Relaxed structures from a DFT study of N at the coincidence interface of Rh(111) with Ta-terminated WC-type TaN(0001)

They can include metastable forms and reference structures, such as a clean host or a free molecule. Learned potentials proposed many of the starting structures, and made any amorphous part.

A periodic cell (N40Rh96Ta52), relaxed in r2SCAN with the first 42 atoms held:
188
Lattice="10.7495 0 0 -5.3747 9.3093 0 -5.3747 3.1031 24.1894" pbc="T T T"
Rh 2.995 0.157 0.047
Rh 0.379 0.377 0.047
Rh -3.879 7.311 0.047
N 0.799 2.875 20.367
N 3.673 3.554 20.371
N -4.192 4.278 20.402
N -1.276 5.026 20.371
N 1.623 5.718 20.35
N -6.252 6.426 20.367
N -3.349 7.147 20.393
N -0.427 7.853 20.367
N 2.473 8.575 20.371
N -5.403 9.31 20.393
N -2.502 10.007 20.393
N 0.404 10.711 20.402
N -7.465 11.475 20.402
Ta 0.372 4.586 21.834
Ta 3.23 5.201 21.834
Ta 1.268 7.368 21.834
Ta -3.751 8.821 21.839
Ta 5.277 3.033 21.867
Ta -2.529 3.896 21.867
Ta -4.65 5.93 21.858
Ta -1.665 6.715 21.858
Ta -6.618 8.068 21.858
Ta -0.798 9.489 21.858
Ta -8.628 10.225 21.867
Ta -5.806 11.045 21.858
Ta -2.97 11.681 21.858
Rh 0.361 3.271 24.041
Rh 3.103 3.512 24.026
Rh -1.027 5.54 24.026
Rh 1.623 5.718 23.971
Rh -6.376 5.848 24.041
Rh 0.135 8.035 24.041
Rh -7.955 8.103 24.026
Rh -5.049 8.054 24.039
Rh -2.438 8.081 24.039
Rh -3.767 10.329 24.039
Rh -3.614 5.725 24.094
Rh -6.501 10.251 24.094
Rh -1.139 10.488 24.094
Rh 5.685 1.816 2.127
Rh 8.349 1.876 2.127
Rh 4.307 4.123 2.128
Rh -1.098 4.193 2.129
Rh 1.637 4.165 2.114
Rh 6.965 4.153 2.127
Rh 0.275 6.484 2.113
Rh 2.963 6.505 2.114
Rh 1.665 8.839 2.128
Rh 3.004 1.795 2.165
Rh 0.289 1.896 2.174
Rh -2.463 6.486 2.166
Rh 5.602 6.473 2.175
Rh -3.751 8.822 2.242
Rh -1.018 8.785 2.174
Rh 4.332 8.874 2.166
Rh 4.32 1.048 4.338
Rh -1.056 1.08 4.339
Rh 7.012 1.054 4.312
Rh -2.405 3.408 4.313
Rh 0.286 3.415 4.33
Rh 2.957 3.392 4.329
Rh 5.64 3.384 4.313
Rh -3.769 5.717 4.338
Rh -1.056 5.726 4.33
Rh 1.623 5.718 4.296
Rh 4.287 5.711 4.331
Rh 0.298 8.028 4.329
Rh 2.971 8.036 4.329
Rh 1.626 1.074 4.372
Rh -5.107 8.043 4.372
Rh -2.4 8.037 4.372
Rh -1.062 2.617 6.499
Rh 1.607 2.633 6.536
Rh 4.287 2.633 6.496
Rh 6.998 2.615 6.457
Rh 2.951 4.948 6.539
Rh 5.651 4.943 6.5
Rh -2.381 4.954 6.496
Rh 0.293 4.953 6.538
Rh 4.301 7.247 6.536
Rh -3.743 7.267 6.534
Rh -1.041 7.275 6.535
Rh 1.625 7.253 6.537
Rh -5.104 9.59 6.534
Rh -2.41 9.607 6.535
Rh 0.28 9.594 6.499
Rh 2.962 9.567 6.495
Rh 8.342 1.794 8.61
Rh 5.614 1.86 8.609
Rh 7.036 4.19 8.61
Rh 0.261 1.797 8.728
Rh 2.934 1.86 8.713
Rh -1.038 4.13 8.706
Rh 4.328 4.209 8.707
Rh -2.376 6.512 8.712
Rh 5.697 6.499 8.727
Rh -3.754 8.821 8.715
Rh 1.576 8.815 8.707
Rh 4.308 8.783 8.713
Rh -1.094 8.856 8.728
Rh 1.627 4.163 8.762
Rh 0.273 6.492 8.762
Rh 2.966 6.5 8.761
Rh -2.363 3.339 10.744
Rh 5.679 3.453 10.744
Rh 1.557 10.362 10.743
Rh 0.354 3.311 11.032
Rh -3.637 5.69 10.965
Rh 4.342 5.822 11.031
Rh -5.065 8.027 11.005
Rh 0.173 8.022 11.033
Rh -2.408 8.081 11.004
Rh -6.522 10.289 10.966
Rh -3.782 10.356 11.006
Rh -1.095 10.486 10.967
Rh 3.076 3.514 11.065
Rh -1.011 5.563 11.066
Rh 1.623 5.718 11.119
Rh 2.805 8.077 11.066
N 6.998 2.616 12.368
Ta -0.426 1.709 13.215
Ta 2.374 2.355 13.221
Ta 5.17 3.076 13.178
Ta -2.438 3.97 13.178
Ta -4.628 5.949 13.215
Ta -1.664 6.751 13.22
Ta -6.588 8.05 13.22
Ta -3.752 8.822 13.21
Ta -0.827 9.497 13.216
Ta 2.138 10.11 13.178
Ta 0.387 4.583 13.255
Ta 3.225 5.214 13.255
Ta 1.259 7.356 13.255
N -2.074 2.142 14.667
N 0.798 2.873 14.713
N 3.656 3.562 14.716
N -4.179 4.305 14.667
N -1.26 5.037 14.716
N 1.624 5.718 14.74
N 4.501 6.426 14.712
N -3.344 7.154 14.677
N -0.427 7.856 14.713
N 2.475 8.556 14.715
N -5.399 9.302 14.677
N -2.511 10.008 14.678
N 0.375 10.709 14.667
Ta 2.447 2.372 16.105
Ta 5.345 3.085 16.082
Ta -2.518 3.812 16.082
Ta 0.379 4.53 16.118
Ta 3.275 5.235 16.117
Ta -4.582 5.952 16.097
Ta -1.687 6.678 16.105
Ta 1.217 7.39 16.118
Ta -6.64 8.105 16.105
Ta -3.751 8.821 16.095
Ta -0.851 9.536 16.097
Ta 2.043 10.258 16.081
Ta -5.82 10.976 16.097
N 0.794 2.852 17.54
N 3.695 3.558 17.538
N -4.168 4.279 17.529
N -1.284 5.005 17.538
N 1.623 5.718 17.543
N -6.229 6.433 17.54
N -3.344 7.15 17.537
N -0.444 7.869 17.54
N 2.459 8.593 17.538
N -5.403 9.304 17.537
N -2.507 10.01 17.537
N 0.391 10.731 17.529
N -7.476 11.454 17.529
Ta 5.344 3.083 18.975
Ta -2.519 3.813 18.975
Ta 0.378 4.529 18.968
Ta 3.276 5.235 18.968
Ta -4.586 5.953 18.974
Ta -1.691 6.674 18.974
Ta 1.216 7.391 18.968
Ta -6.641 8.11 18.974
Ta -3.752 8.821 18.974
Ta -0.85 9.533 18.974
Ta -8.704 10.258 18.975
Ta -5.818 10.979 18.974
Ta -2.922 11.679 18.974

A periodic cell (N40Rh96Ta52), relaxed in r2SCAN with the first 42 atoms held:
188
Lattice="10.7495 0 0 -5.3747 9.3093 0 -5.3747 3.1031 24.1894" pbc="T T T"
Rh 2.995 0.157 0.047
Rh 0.379 0.377 0.047
Rh -3.879 7.311 0.047
N 0.799 2.875 20.367
N 3.673 3.554 20.371
N -4.192 4.278 20.402
N -1.276 5.026 20.371
N 1.623 5.718 20.35
N -6.252 6.426 20.367
N -3.349 7.147 20.393
N -0.427 7.853 20.367
N 2.473 8.575 20.371
N -5.403 9.31 20.393
N -2.502 10.007 20.393
N 0.404 10.711 20.402
N -7.465 11.475 20.402
Ta 0.372 4.586 21.834
Ta 3.23 5.201 21.834
Ta 1.268 7.368 21.834
Ta -3.751 8.821 21.839
Ta 5.277 3.033 21.867
Ta -2.529 3.896 21.867
Ta -4.65 5.93 21.858
Ta -1.665 6.715 21.858
Ta -6.618 8.068 21.858
Ta -0.798 9.489 21.858
Ta -8.628 10.225 21.867
Ta -5.806 11.045 21.858
Ta -2.97 11.681 21.858
Rh 0.361 3.271 24.041
Rh 3.103 3.512 24.026
Rh -1.027 5.54 24.026
Rh 1.623 5.718 23.971
Rh -6.376 5.848 24.041
Rh 0.135 8.035 24.041
Rh -7.955 8.103 24.026
Rh -5.049 8.054 24.039
Rh -2.438 8.081 24.039
Rh -3.767 10.329 24.039
Rh -3.614 5.725 24.094
Rh -6.501 10.251 24.094
Rh -1.139 10.488 24.094
Rh 5.709 1.845 2.127
Rh 8.375 1.905 2.123
Rh 4.332 4.148 2.119
Rh -1.073 4.222 2.124
Rh 1.663 4.19 2.109
Rh 6.989 4.181 2.126
Rh 0.297 6.514 2.115
Rh 2.984 6.53 2.108
Rh 1.689 8.869 2.123
Rh 3.03 1.822 2.161
Rh 0.317 1.923 2.165
Rh -2.44 6.514 2.166
Rh 5.622 6.496 2.169
Rh -3.727 8.847 2.238
Rh -0.994 8.816 2.174
Rh 4.355 8.897 2.162
Rh -1.014 1.125 4.325
Rh 4.361 1.096 4.341
Rh 7.05 1.103 4.311
Rh 3.001 3.436 4.315
Rh 5.676 3.428 4.313
Rh -2.368 3.453 4.306
Rh 0.332 3.461 4.315
Rh 4.321 5.748 4.315
Rh -3.735 5.761 4.335
Rh -1.017 5.771 4.325
Rh 1.669 5.763 4.301
Rh 0.339 8.076 4.329
Rh 3.01 8.081 4.319
Rh 1.671 1.119 4.362
Rh -5.07 8.083 4.364
Rh -2.362 8.082 4.367
Rh -1.002 2.683 6.468
Rh 1.673 2.688 6.524
Rh 4.347 2.687 6.509
Rh 7.043 2.683 6.457
Rh -2.337 5.018 6.483
Rh 0.356 5.02 6.516
Rh 3.016 5.005 6.534
Rh 5.7 5.003 6.498
Rh -3.695 7.324 6.529
Rh -0.992 7.34 6.53
Rh 1.68 7.326 6.534
Rh 4.356 7.3 6.524
Rh -5.046 9.643 6.511
Rh 3.018 9.631 6.478
Rh -2.358 9.663 6.531
Rh 0.329 9.662 6.501
Rh -2.346 1.884 8.563
Rh -0.947 4.245 8.639
Rh -3.655 4.27 8.624
Rh 0.346 1.88 8.671
Rh 3.011 1.921 8.721
Rh 5.684 1.946 8.661
Rh 1.703 4.24 8.743
Rh 4.386 4.271 8.714
Rh -4.994 6.567 8.73
Rh -2.309 6.589 8.699
Rh -6.376 8.853 8.686
Rh -3.685 8.881 8.714
Rh -1.027 8.931 8.718
Rh 1.645 8.897 8.687
Rh 0.344 6.581 8.756
Rh 3.029 6.572 8.752
Rh -2.275 3.489 10.661
Rh 1.653 10.516 10.739
Rh -6.362 10.39 10.756
Rh 5.82 3.592 10.883
Rh 0.454 3.393 10.994
Rh -0.9 5.717 11.005
Rh -3.532 5.795 10.966
Rh 4.39 5.908 11.05
Rh -5.006 8.1 11.024
Rh -2.31 8.164 11.028
Rh 0.309 8.19 10.991
Rh 2.909 8.155 11.017
Rh -3.706 10.423 11.014
Rh -1 10.582 10.985
Rh 3.154 3.573 11.055
Rh 1.706 5.775 11.111
N -2.171 2.074 12.116
Ta 2.381 2.366 13.209
Ta 5.239 3.018 13.215
Ta -2.576 3.79 13.227
Ta 0.351 4.563 13.234
Ta -4.658 5.888 13.204
Ta -1.714 6.676 13.207
Ta 1.237 7.343 13.231
Ta 4.112 8.032 13.222
Ta -3.768 8.79 13.209
Ta -0.873 9.468 13.214
Ta -5.851 10.996 13.247
Ta 3.223 5.185 13.251
Ta 2.029 10.177 13.274
N -2.125 2.121 14.722
N 0.776 2.843 14.7
N 3.654 3.535 14.709
N -4.209 4.257 14.681
N -1.316 4.985 14.689
N 1.6 5.692 14.72
N 4.485 6.405 14.707
N -3.376 7.121 14.669
N -0.46 7.824 14.693
N 2.442 8.538 14.715
N -5.421 9.285 14.686
N -2.533 9.992 14.674
N 0.361 10.681 14.695
Ta 2.432 2.353 16.1
Ta 5.324 3.064 16.102
Ta -2.539 3.792 16.111
Ta 0.356 4.505 16.104
Ta 3.257 5.216 16.111
Ta -4.604 5.935 16.099
Ta -1.712 6.65 16.094
Ta 1.192 7.365 16.108
Ta -6.66 8.089 16.104
Ta -3.771 8.804 16.093
Ta -0.874 9.51 16.099
Ta 2.019 10.23 16.122
Ta -5.836 10.955 16.114
N 0.784 2.84 17.539
N 3.68 3.546 17.539
N -4.184 4.27 17.542
N -1.295 4.991 17.537
N 1.608 5.702 17.535
N -6.244 6.421 17.538
N -3.357 7.136 17.534
N -0.46 7.85 17.535
N 2.443 8.572 17.544
N -5.414 9.289 17.541
N -2.522 9.997 17.536
N 0.372 10.713 17.546
N -7.486 11.439 17.549
Ta 5.336 3.076 18.983
Ta -2.526 3.807 18.984
Ta 0.372 4.522 18.965
Ta 3.268 5.228 18.966
Ta -4.594 5.947 18.975
Ta -1.698 6.667 18.971
Ta 1.208 7.382 18.966
Ta -6.648 8.102 18.975
Ta -3.758 8.814 18.974
Ta -0.858 9.524 18.976
Ta -8.712 10.249 18.987
Ta -5.823 10.971 18.98
Ta -2.929 11.673 18.973

A periodic cell (N40Rh96Ta52), relaxed in r2SCAN with the first 42 atoms held:
188
Lattice="10.7495 0 0 -5.3747 9.3093 0 -5.3747 3.1031 24.1894" pbc="T T T"
Rh 2.995 0.157 0.047
Rh 0.379 0.377 0.047
Rh -3.879 7.311 0.047
N 0.799 2.875 20.367
N 3.673 3.554 20.371
N -4.192 4.278 20.402
N -1.276 5.026 20.371
N 1.623 5.718 20.35
N -6.252 6.426 20.367
N -3.349 7.147 20.393
N -0.427 7.853 20.367
N 2.473 8.575 20.371
N -5.403 9.31 20.393
N -2.502 10.007 20.393
N 0.404 10.711 20.402
N -7.465 11.475 20.402
Ta 0.372 4.586 21.834
Ta 3.23 5.201 21.834
Ta 1.268 7.368 21.834
Ta -3.751 8.821 21.839
Ta 5.277 3.033 21.867
Ta -2.529 3.896 21.867
Ta -4.65 5.93 21.858
Ta -1.665 6.715 21.858
Ta -6.618 8.068 21.858
Ta -0.798 9.489 21.858
Ta -8.628 10.225 21.867
Ta -5.806 11.045 21.858
Ta -2.97 11.681 21.858
Rh 0.361 3.271 24.041
Rh 3.103 3.512 24.026
Rh -1.027 5.54 24.026
Rh 1.623 5.718 23.971
Rh -6.376 5.848 24.041
Rh 0.135 8.035 24.041
Rh -7.955 8.103 24.026
Rh -5.049 8.054 24.039
Rh -2.438 8.081 24.039
Rh -3.767 10.329 24.039
Rh -3.614 5.725 24.094
Rh -6.501 10.251 24.094
Rh -1.139 10.488 24.094
Rh 5.676 1.803 2.12
Rh 8.341 1.866 2.124
Rh 4.299 4.113 2.118
Rh 6.958 4.143 2.118
Rh -1.107 4.184 2.127
Rh 1.626 4.157 2.116
Rh 0.266 6.474 2.115
Rh 2.955 6.496 2.117
Rh 1.658 8.827 2.125
Rh 2.995 1.785 2.163
Rh 0.28 1.888 2.173
Rh -2.47 6.476 2.163
Rh 5.593 6.463 2.167
Rh -3.758 8.813 2.239
Rh -1.024 8.773 2.171
Rh 4.325 8.866 2.164
Rh 4.312 1.032 4.33
Rh 6.998 1.041 4.309
Rh -1.072 1.068 4.335
Rh -2.423 3.392 4.309
Rh 0.271 3.401 4.332
Rh 2.946 3.376 4.322
Rh 5.626 3.363 4.289
Rh -3.782 5.697 4.329
Rh -1.072 5.71 4.328
Rh 1.609 5.704 4.315
Rh 4.272 5.69 4.316
Rh 0.287 8.013 4.328
Rh 2.958 8.024 4.33
Rh 1.615 1.061 4.364
Rh -5.119 8.025 4.361
Rh -2.41 8.021 4.367
Rh -1.094 2.597 6.497
Rh 1.589 2.612 6.527
Rh 4.278 2.608 6.489
Rh 6.971 2.598 6.459
Rh -2.405 4.931 6.497
Rh 0.268 4.931 6.541
Rh 2.937 4.926 6.532
Rh 5.637 4.91 6.478
Rh -3.757 7.241 6.515
Rh 1.606 7.239 6.543
Rh 4.289 7.218 6.518
Rh -1.058 7.257 6.535
Rh -5.122 9.569 6.51
Rh -2.421 9.589 6.52
Rh 0.262 9.579 6.504
Rh 2.94 9.556 6.496
Rh 5.59 1.848 8.639
Rh 8.29 1.768 8.639
Rh 7.023 4.15 8.632
Rh 0.236 1.784 8.684
Rh 2.904 1.833 8.699
Rh -1.064 4.119 8.704
Rh 4.295 4.176 8.68
Rh -2.396 6.488 8.708
Rh 5.682 6.457 8.684
Rh -3.767 8.79 8.677
Rh -1.108 8.835 8.728
Rh 1.569 8.782 8.709
Rh 4.285 8.755 8.668
Rh 1.6 4.141 8.754
Rh 0.254 6.468 8.758
Rh 2.947 6.475 8.758
Rh -2.422 3.274 10.815
Rh 5.688 3.436 10.786
Rh -6.619 10.322 10.816
Rh 1.466 10.36 10.831
Rh -5.074 7.875 10.858
Rh -3.751 10.371 10.934
Rh 0.301 3.309 11.014
Rh 3.023 3.477 11.012
Rh -3.634 5.639 10.959
Rh -1.029 5.557 11.03
Rh 4.323 5.736 10.99
Rh -2.405 8.041 11.012
Rh 0.163 7.995 11.027
Rh 2.792 8.026 11.036
Rh -1.13 10.477 10.95
Rh 1.602 5.695 11.117
N -5.338 9.401 12.113
Ta 2.427 2.371 13.223
Ta 5.298 3.051 13.188
Ta -2.529 3.911 13.196
Ta 0.376 4.589 13.243
Ta 3.235 5.2 13.234
Ta -4.642 5.963 13.206
Ta -1.652 6.718 13.212
Ta 1.275 7.383 13.245
Ta -6.6 8.124 13.244
Ta -3.733 8.849 13.249
Ta -0.775 9.503 13.204
Ta 2.124 10.263 13.209
Ta -0.419 1.726 13.26
N -2.076 2.178 14.685
N 0.802 2.883 14.713
N 3.681 3.56 14.694
N -4.186 4.301 14.662
N -1.269 5.033 14.699
N 1.628 5.726 14.721
N 4.502 6.441 14.7
N -3.337 7.16 14.681
N -0.418 7.862 14.701
N 2.482 8.584 14.703
N -5.392 9.32 14.744
N -2.487 10.007 14.685
N 0.414 10.723 14.667
Ta 2.459 2.376 16.102
Ta 5.35 3.093 16.088
Ta -2.513 3.824 16.093
Ta 0.385 4.537 16.11
Ta 3.28 5.243 16.105
Ta -4.582 5.963 16.094
Ta -1.683 6.682 16.099
Ta 1.222 7.398 16.109
Ta -6.637 8.115 16.115
Ta -3.741 8.827 16.113
Ta -0.84 9.539 16.097
Ta 2.053 10.267 16.096
Ta -5.811 10.989 16.12
N 0.804 2.861 17.543
N 3.699 3.564 17.534
N -4.168 4.288 17.533
N -1.278 5.011 17.537
N 1.628 5.723 17.537
N -6.228 6.438 17.538
N -3.339 7.153 17.54
N -0.439 7.872 17.536
N 2.461 8.597 17.541
N -5.398 9.309 17.55
N -2.499 10.016 17.541
N 0.395 10.735 17.535
N -7.471 11.462 17.543
Ta 5.346 3.086 18.977
Ta -2.517 3.817 18.979
Ta 0.381 4.532 18.966
Ta 3.277 5.237 18.964
Ta -4.585 5.955 18.974
Ta -1.688 6.677 18.973
Ta 1.218 7.393 18.966
Ta -6.64 8.112 18.977
Ta -3.748 8.823 18.98
Ta -0.847 9.534 18.975
Ta -8.703 10.261 18.98
Ta -5.815 10.982 18.981
Ta -2.919 11.683 18.974

A periodic cell (N40Rh96Ta52), relaxed in r2SCAN with the first 42 atoms held:
188
Lattice="10.7495 0 0 -5.3747 9.3093 0 -5.3747 3.1031 24.1894" pbc="T T T"
Rh 2.995 0.157 0.047
Rh 0.379 0.377 0.047
Rh -3.879 7.311 0.047
N 0.799 2.875 20.367
N 3.673 3.554 20.371
N -4.192 4.278 20.402
N -1.276 5.026 20.371
N 1.623 5.718 20.35
N -6.252 6.426 20.367
N -3.349 7.147 20.393
N -0.427 7.853 20.367
N 2.473 8.575 20.371
N -5.403 9.31 20.393
N -2.502 10.007 20.393
N 0.404 10.711 20.402
N -7.465 11.475 20.402
Ta 0.372 4.586 21.834
Ta 3.23 5.201 21.834
Ta 1.268 7.368 21.834
Ta -3.751 8.821 21.839
Ta 5.277 3.033 21.867
Ta -2.529 3.896 21.867
Ta -4.65 5.93 21.858
Ta -1.665 6.715 21.858
Ta -6.618 8.068 21.858
Ta -0.798 9.489 21.858
Ta -8.628 10.225 21.867
Ta -5.806 11.045 21.858
Ta -2.97 11.681 21.858
Rh 0.361 3.271 24.041
Rh 3.103 3.512 24.026
Rh -1.027 5.54 24.026
Rh 1.623 5.718 23.971
Rh -6.376 5.848 24.041
Rh 0.135 8.035 24.041
Rh -7.955 8.103 24.026
Rh -5.049 8.054 24.039
Rh -2.438 8.081 24.039
Rh -3.767 10.329 24.039
Rh -3.614 5.725 24.094
Rh -6.501 10.251 24.094
Rh -1.139 10.488 24.094
Rh 5.667 1.844 2.128
Rh 8.332 1.903 2.124
Rh 4.287 4.148 2.129
Rh -1.116 4.217 2.125
Rh 1.619 4.187 2.12
Rh 6.945 4.18 2.126
Rh 0.26 6.51 2.116
Rh 2.944 6.531 2.111
Rh 1.651 8.866 2.122
Rh 2.988 1.819 2.167
Rh 0.272 1.919 2.171
Rh -2.477 6.513 2.166
Rh 5.58 6.501 2.17
Rh -3.766 8.848 2.239
Rh -1.03 8.814 2.175
Rh 4.314 8.902 2.158
Rh -1.09 1.12 4.338
Rh 4.294 1.091 4.342
Rh 6.982 1.095 4.313
Rh -2.439 3.445 4.311
Rh 2.93 3.431 4.335
Rh 5.609 3.422 4.315
Rh 0.255 3.453 4.328
Rh -3.803 5.759 4.33
Rh -1.086 5.767 4.322
Rh 1.597 5.761 4.314
Rh 4.254 5.753 4.323
Rh 0.278 8.075 4.328
Rh 2.942 8.085 4.315
Rh 1.597 1.114 4.369
Rh -5.139 8.088 4.361
Rh -2.425 8.08 4.366
Rh -1.106 2.663 6.496
Rh 1.566 2.681 6.534
Rh 4.25 2.686 6.511
Rh 6.952 2.669 6.469
Rh -2.427 5.006 6.478
Rh 0.254 5.004 6.525
Rh 2.912 5.006 6.541
Rh 5.603 5 6.489
Rh -3.787 7.325 6.512
Rh -1.073 7.339 6.518
Rh 1.583 7.327 6.543
Rh 4.248 7.315 6.514
Rh -5.146 9.643 6.529
Rh 2.919 9.636 6.51
Rh -2.449 9.662 6.531
Rh 0.242 9.661 6.511
Rh 8.267 1.865 8.648
Rh 6.968 4.252 8.594
Rh -2.406 6.591 8.649
Rh 0.205 1.861 8.72
Rh 2.881 1.918 8.708
Rh 5.563 1.948 8.666
Rh -1.084 4.203 8.658
Rh 4.254 4.276 8.707
Rh 0.242 6.565 8.739
Rh 2.912 6.578 8.749
Rh 5.626 6.588 8.684
Rh -3.798 8.886 8.711
Rh -1.124 8.934 8.723
Rh 1.54 8.899 8.732
Rh 4.258 8.868 8.723
Rh 1.573 4.218 8.765
Rh -2.464 3.42 10.736
Rh -3.726 5.798 10.743
Rh 5.656 3.589 10.842
Rh -1.027 5.721 10.882
Rh 1.444 10.496 10.883
Rh 0.224 3.39 10.989
Rh 2.977 3.571 11.024
Rh 4.269 5.905 11.021
Rh -5.119 8.108 11.008
Rh -2.453 8.17 11.004
Rh -6.623 10.382 10.986
Rh -3.851 10.44 11.025
Rh -1.175 10.572 10.967
Rh 1.585 5.787 11.118
Rh 0.129 8.091 11.073
Rh 2.759 8.153 11.056
N -2.943 5.503 12.598
Ta 2.443 2.337 13.213
Ta 5.313 2.991 13.211
Ta -2.491 3.658 13.184
Ta 0.387 4.558 13.231
Ta 3.21 5.155 13.242
Ta -4.783 5.837 13.175
Ta -1.525 6.767 13.192
Ta -6.606 8.05 13.219
Ta -3.714 8.775 13.216
Ta -0.779 9.519 13.216
Ta 2.132 10.156 13.224
Ta -5.733 10.955 13.224
Ta 1.31 7.362 13.264
N -2.051 2.089 14.704
N 0.823 2.841 14.699
N 3.688 3.525 14.707
N -4.194 4.222 14.688
N -1.233 4.988 14.699
N 1.641 5.698 14.727
N 4.507 6.407 14.709
N -3.32 7.169 14.703
N -0.391 7.857 14.722
N 2.495 8.546 14.729
N -5.38 9.271 14.685
N -2.481 9.988 14.671
N 0.424 10.679 14.695
Ta 2.468 2.352 16.101
Ta 5.36 3.063 16.1
Ta -2.499 3.79 16.085
Ta 0.393 4.508 16.104
Ta 3.29 5.213 16.112
Ta -4.562 5.933 16.081
Ta -1.675 6.655 16.088
Ta 1.233 7.371 16.121
Ta -6.623 8.082 16.108
Ta -3.732 8.801 16.095
Ta -0.831 9.514 16.105
Ta 2.065 10.231 16.111
Ta -5.798 10.951 16.106
N 0.808 2.84 17.538
N 3.705 3.546 17.539
N -4.156 4.269 17.531
N -1.273 4.989 17.53
N 1.633 5.701 17.54
N -6.217 6.417 17.537
N -3.331 7.132 17.53
N -0.435 7.853 17.54
N 2.471 8.574 17.546
N -5.391 9.287 17.542
N -2.496 9.997 17.539
N 0.401 10.714 17.545
N -7.46 11.44 17.541
Ta 5.35 3.077 18.981
Ta -2.512 3.807 18.976
Ta 0.384 4.522 18.964
Ta 3.282 5.227 18.966
Ta -4.58 5.945 18.97
Ta -1.685 6.667 18.968
Ta 1.221 7.382 18.969
Ta -6.634 8.101 18.975
Ta -3.745 8.814 18.974
Ta -0.845 9.525 18.977
Ta -8.698 10.251 18.984
Ta -5.811 10.971 18.977
Ta -2.917 11.673 18.973
